Relaxed structures from a DFT study of these cases:
- interstitial Cl in Ni (Fm-3m); ferromagnetic
- a neutral Ni vacancy in Ni (Fm-3m); ferromagnetic
- Cl trapped at a vacancy in Ni (Fm-3m); ferromagnetic
- Cl migration by the interstitial mechanism in Ni (Fm-3m); ferromagnetic

They can include metastable forms, forms that only their symmetry keeps from distorting, and reference structures, such as a clean host or a free molecule. Many lattices were held, and may come from another functional. Learned potentials proposed many of the starting structures, and made any amorphous part.

A supercell (1 Cl and 108 Ni atoms, net moment 67.4 μB), relaxed in RPBE:
109
Lattice="0 -10.6597 0 -10.6597 0 0 0 0 -10.6597" pbc="T T T"
Cl -8.872 -8.877 -8.891
Ni -6.806 -8.885 -8.881
Ni -3.553 -8.883 -8.883
Ni -0.285 -8.884 -8.88
Ni -5.276 -7.055 -8.883
Ni -1.827 -7.057 -8.883
Ni -8.886 -6.81 -8.881
Ni -7.054 -5.276 -8.883
Ni -3.552 -5.306 -8.883
Ni -0.051 -5.276 -8.883
Ni -8.882 -3.553 -8.883
Ni -5.305 -3.553 -8.883
Ni -1.8 -3.553 -8.883
Ni -7.055 -1.828 -8.883
Ni -3.551 -1.801 -8.883
Ni -0.05 -1.829 -8.883
Ni -8.885 -0.288 -8.88
Ni -5.274 -0.053 -8.883
Ni -1.827 -0.05 -8.883
Ni -5.274 -8.884 -7.053
Ni -1.827 -8.883 -7.056
Ni -7.072 -7.074 -7.074
Ni -3.552 -7.091 -7.091
Ni -0.032 -7.072 -7.072
Ni -8.883 -5.275 -7.054
Ni -5.315 -5.316 -7.095
Ni -1.79 -5.316 -7.094
Ni -7.09 -3.553 -7.091
Ni -3.552 -3.553 -7.096
Ni -0.015 -3.553 -7.091
Ni -8.882 -1.829 -7.055
Ni -5.315 -1.791 -7.094
Ni -1.79 -1.791 -7.094
Ni -7.072 -0.033 -7.073
Ni -3.552 -0.016 -7.091
Ni -0.034 -0.035 -7.071
Ni -8.886 -8.887 -6.818
Ni -7.056 -8.884 -5.279
Ni -3.551 -8.883 -5.305
Ni -0.05 -8.883 -5.278
Ni -8.882 -7.057 -5.279
Ni -5.316 -7.095 -5.316
Ni -1.79 -7.095 -5.316
Ni -7.094 -5.316 -5.316
Ni -3.552 -5.322 -5.321
Ni -0.011 -5.316 -5.316
Ni -8.882 -3.553 -5.305
Ni -5.321 -3.553 -5.321
Ni -1.784 -3.553 -5.321
Ni -7.093 -1.791 -5.316
Ni -3.552 -1.785 -5.321
Ni -0.012 -1.791 -5.316
Ni -8.882 -0.051 -5.278
Ni -5.315 -0.013 -5.316
Ni -1.79 -0.013 -5.316
Ni -8.882 -8.883 -3.553
Ni -5.305 -8.883 -3.553
Ni -1.8 -8.883 -3.554
Ni -7.09 -7.091 -3.554
Ni -3.553 -7.096 -3.553
Ni -0.015 -7.091 -3.554
Ni -8.882 -5.306 -3.554
Ni -5.321 -5.322 -3.553
Ni -1.784 -5.322 -3.553
Ni -7.096 -3.553 -3.553
Ni -3.552 -3.554 -3.553
Ni -0.01 -3.553 -3.553
Ni -8.882 -1.801 -3.553
Ni -5.321 -1.785 -3.553
Ni -1.784 -1.785 -3.553
Ni -7.09 -0.016 -3.554
Ni -3.552 -0.011 -3.553
Ni -0.015 -0.016 -3.554
Ni -7.054 -8.883 -1.829
Ni -3.552 -8.883 -1.8
Ni -0.052 -8.883 -1.831
Ni -8.883 -7.055 -1.83
Ni -5.316 -7.095 -1.79
Ni -1.79 -7.095 -1.79
Ni -7.094 -5.317 -1.79
Ni -3.552 -5.322 -1.785
Ni -0.012 -5.316 -1.791
Ni -8.882 -3.553 -1.8
Ni -5.321 -3.553 -1.785
Ni -1.784 -3.553 -1.785
Ni -7.094 -1.79 -1.79
Ni -3.552 -1.785 -1.785
Ni -0.012 -1.791 -1.791
Ni -8.882 -0.052 -1.83
Ni -5.315 -0.012 -1.791
Ni -1.79 -0.012 -1.791
Ni -8.887 -8.885 -0.297
Ni -5.276 -8.883 -0.052
Ni -8.882 -5.277 -0.051
Ni -1.826 -8.883 -0.049
Ni -7.074 -7.074 -0.033
Ni -3.552 -7.091 -0.015
Ni -0.034 -7.072 -0.034
Ni -5.316 -5.317 -0.012
Ni -1.79 -5.316 -0.012
Ni -7.09 -3.553 -0.016
Ni -3.552 -3.553 -0.011
Ni -0.015 -3.553 -0.016
Ni -8.882 -1.828 -0.05
Ni -5.316 -1.79 -0.012
Ni -1.79 -1.791 -0.012
Ni -7.072 -0.033 -0.034
Ni -3.551 -0.015 -0.015
Ni -0.033 -0.035 -0.035

A supercell (1 Cl and 107 Ni atoms, net moment 68.9 μB), relaxed in RPBE:
108
Lattice="0 -10.6597 0 -10.6597 0 0 0 0 -10.6597" pbc="T T T"
Ni -7.103 -8.88 -8.879
Ni -3.574 -8.872 -8.871
Ni -8.876 -7.099 -8.879
Ni -5.333 -7.103 -8.878
Ni -1.782 -7.097 -8.875
Ni -7.105 -5.331 -8.877
Ni -3.558 -5.331 -8.88
Ni 0.001 -5.331 -8.881
Ni -8.876 -3.563 -8.879
Ni -5.333 -3.559 -8.878
Ni -1.782 -3.565 -8.875
Ni -7.103 -1.782 -8.879
Ni -3.574 -1.789 -8.871
Ni -5.337 -0.001 -8.878
Ni -10.638 -8.838 -8.837
Ni -10.638 -1.823 -8.838
Ni -8.841 -0.001 -8.85
Ni -1.833 -0.001 -8.821
Ni -8.876 -8.88 -7.098
Ni -5.333 -8.879 -7.102
Ni -1.782 -8.876 -7.096
Ni -7.105 -7.105 -7.104
Ni -3.558 -7.103 -7.102
Ni 0 -7.095 -7.095
Ni -8.878 -5.331 -7.103
Ni -5.331 -5.331 -7.104
Ni -1.781 -5.331 -7.104
Ni -7.105 -3.557 -7.104
Ni -3.558 -3.559 -7.102
Ni 0 -3.566 -7.094
Ni -8.876 -1.782 -7.098
Ni -5.333 -1.782 -7.102
Ni -1.782 -1.786 -7.096
Ni -10.651 -0.001 -7.103
Ni -7.096 -0.001 -7.093
Ni -3.566 -0.001 -7.095
Ni -7.105 -8.878 -5.33
Ni -3.558 -8.88 -5.33
Ni 0.001 -8.882 -5.33
Ni -8.878 -7.104 -5.33
Ni -5.331 -7.105 -5.33
Ni -1.781 -7.105 -5.33
Ni -7.106 -5.331 -5.33
Ni -3.556 -5.331 -5.33
Ni 0 -5.331 -5.33
Ni -8.878 -3.558 -5.33
Ni -5.331 -3.557 -5.33
Ni -1.781 -3.557 -5.33
Ni -7.105 -1.784 -5.33
Ni -3.558 -1.781 -5.33
Ni 0.001 -1.78 -5.33
Ni -8.88 -0.001 -5.33
Ni -5.336 -0.001 -5.33
Ni -1.776 -0.001 -5.33
Ni -8.876 -8.88 -3.562
Ni -5.333 -8.879 -3.558
Ni -1.782 -8.876 -3.564
Ni -7.105 -7.105 -3.556
Ni -3.558 -7.103 -3.558
Ni 0 -7.095 -3.566
Ni -8.878 -5.331 -3.557
Ni -5.331 -5.331 -3.556
Ni -1.781 -5.331 -3.556
Ni -7.105 -3.557 -3.556
Ni -3.558 -3.559 -3.558
Ni 0 -3.566 -3.566
Ni -8.876 -1.782 -3.562
Ni -5.333 -1.782 -3.558
Ni -1.782 -1.786 -3.564
Ni -10.651 -0.001 -3.557
Ni -7.097 -0.001 -3.567
Ni -3.566 -0.001 -3.565
Ni -7.103 -8.88 -1.781
Ni -3.574 -8.872 -1.789
Ni -10.638 -8.838 -1.823
Ni -8.876 -7.099 -1.781
Ni -5.333 -7.103 -1.782
Ni -1.782 -7.097 -1.785
Ni -7.105 -5.331 -1.783
Ni -3.558 -5.331 -1.78
Ni 0.001 -5.331 -1.779
Ni -8.876 -3.563 -1.781
Ni -5.333 -3.559 -1.782
Ni -1.782 -3.565 -1.785
Ni -10.638 -1.824 -1.823
Ni -7.103 -1.782 -1.781
Ni -3.574 -1.789 -1.789
Ni -8.841 -0.001 -1.81
Ni -5.337 -0.001 -1.782
Ni -1.832 -0.001 -1.839
Cl -0.378 -10.654 -0.001
Ni -8.841 -8.851 0
Ni -5.337 -8.879 0
Ni -1.833 -8.822 0
Ni -10.651 -7.104 0
Ni -7.097 -7.094 0
Ni -3.566 -7.096 0
Ni -8.88 -5.331 0
Ni -5.336 -5.331 0
Ni -1.776 -5.331 0
Ni -10.651 -3.558 0
Ni -7.097 -3.568 0
Ni -3.566 -3.566 0
Ni -8.841 -1.811 0
Ni -5.337 -1.783 0
Ni -1.833 -1.84 0
Ni -7.117 -0.001 0
Ni -3.596 -0.001 0
